Relaxed surfaces of GeCaF6 (Fm-3m)

Miller indices refer to the conventional cell with roughly a = 8.1 Å. A slab's termination, or an adsorbate's site, needn't be the most stable one. Unless it was free, the lattice is the bulk crystal's, which may come from another functional.

A (100) slab (3 Ca, 18 F and 3 Ge atoms), relaxed in r2SCAN:
24
Lattice="5.7153 0 0 0 5.7153 0 0 0 26.6967" pbc="T T F"
F 0 0 7.523
Ge 0 0 9.255
F 1.287 1.287 9.313
F 4.428 1.287 9.313
F 1.287 4.428 9.313
F 4.428 4.428 9.313
Ca 2.858 2.858 9.379
F 0 0 11.07
F 2.858 2.858 11.557
Ca 0 0 13.348
F 1.588 1.588 13.348
F 4.127 1.588 13.348
Ge 2.858 2.858 13.348
F 1.588 4.127 13.348
F 4.127 4.127 13.348
F 2.858 2.858 15.14
F 0 0 15.626
Ca 2.858 2.858 17.318
Ge 0 0 17.441
F 1.287 1.287 17.384
F 4.428 1.287 17.384
F 1.287 4.428 17.384
F 4.428 4.428 17.384
F 0 0 19.174
